Relaxed structures: F-43m TiCoSb(110) on Fd-3m Ge(110)

1 cell of TiCoSb(110) on 1 of Ge(110), with [1-10] along [1-10]; the film is strained by −3.1% and −3.1% in the plane and +2.3% along its normal. The learned potential PET-MAD placed the film on the substrate, for up to three pairs of terminations. DFT then relaxed up to 6 Å on each side of the interface, with the rest of the substrate held and the rest of the film rigid, and the same atoms of each slab alone.

The interface (11 Co, 22 Ge, 2 H, 11 Sb and 11 Ti atoms), relaxed in r2SCAN+rVV10:
57
Lattice="4.0008 0 0 0 5.658 0 0 0 57.6" pbc="T T F"
H 0.011 1.942 6.509
H 2.002 5.136 6.505
Ge 0.004 2.852 7.751
Ge 2.004 4.229 7.751
Ge 2.004 0.001 9.723
Ge 0.004 1.418 9.722
Ge 0.002 2.829 11.725
Ge 2.003 4.246 11.724
Ge 2 0 13.725
Ge 0 1.415 13.725
Ge 0 2.829 15.726
Ge 2 4.244 15.726
Ge 2 0 17.726
Ge 0 1.415 17.726
Ge 0 2.829 19.727
Ge 2 4.244 19.727
Ge 2 0 21.727
Ge 0 1.415 21.727
Ge 4 2.833 23.716
Ge 2 4.248 23.74
Ge 3.999 1.363 25.673
Ge 1.999 5.612 25.78
Ge 3.998 2.841 27.594
Ge 1.998 4.362 27.892
Sb 3.997 1.275 29.822
Ti 3.998 4.131 29.868
Co 1.997 5.454 29.926
Ti 1.997 1.272 31.94
Co 3.998 2.663 31.94
Sb 1.997 4.111 31.993
Sb 3.997 1.292 34.066
Ti 3.998 4.098 34.085
Co 1.997 5.488 34.085
Ti 1.996 1.269 36.189
Co 4 2.656 36.189
Sb 1.997 4.117 36.189
Sb 3.998 1.288 38.302
Ti 3.996 4.098 38.301
Co 1.999 5.485 38.302
Ti 1.996 1.269 40.414
Co 4 2.656 40.414
Sb 1.997 4.117 40.414
Sb 3.998 1.288 42.527
Ti 3.996 4.098 42.526
Co 1.999 5.485 42.527
Ti 1.996 1.269 44.639
Co 4 2.656 44.639
Sb 1.997 4.117 44.639
Ti 3.998 4.106 46.72
Co 1.997 5.498 46.706
Sb 3.997 1.298 46.758
Co 3.996 2.702 48.834
Sb 1.995 4.129 48.793
Ti 1.997 1.285 48.912
Ti 3.995 4.186 50.828
Co 1.996 5.574 50.783
Sb 3.995 1.417 51.134

The strained slab of F-43m TiCoSb(110) alone (11 Co, 11 Sb and 11 Ti atoms), relaxed in r2SCAN+rVV10:
33
Lattice="4.0008 0 0 0 5.658 0 0 0 34.56" pbc="T T F"
Sb 3.996 1.439 6.468
Ti 3.997 4.206 6.872
Co 1.996 5.544 6.897
Ti 1.996 1.199 8.76
Co 3.997 2.652 8.806
Sb 1.996 4.054 8.888
Sb 3.996 1.258 10.921
Ti 3.997 4.064 10.959
Co 1.996 5.448 10.959
Ti 1.995 1.229 13.056
Co 3.999 2.616 13.056
Sb 1.997 4.078 13.056
Sb 3.997 1.249 15.169
Ti 3.996 4.058 15.168
Co 1.998 5.446 15.169
Ti 1.995 1.229 17.281
Co 3.999 2.616 17.281
Sb 1.997 4.078 17.281
Sb 3.997 1.249 19.394
Ti 3.996 4.058 19.393
Co 1.998 5.446 19.394
Ti 1.995 1.229 21.506
Co 3.999 2.616 21.506
Sb 1.997 4.078 21.506
Sb 3.996 1.259 23.625
Ti 3.997 4.066 23.587
Co 1.997 5.459 23.573
Co 3.995 2.662 25.701
Sb 1.994 4.089 25.66
Ti 1.996 1.245 25.779
Ti 3.994 4.147 27.695
Co 1.996 5.534 27.65
Sb 3.995 1.377 28.001
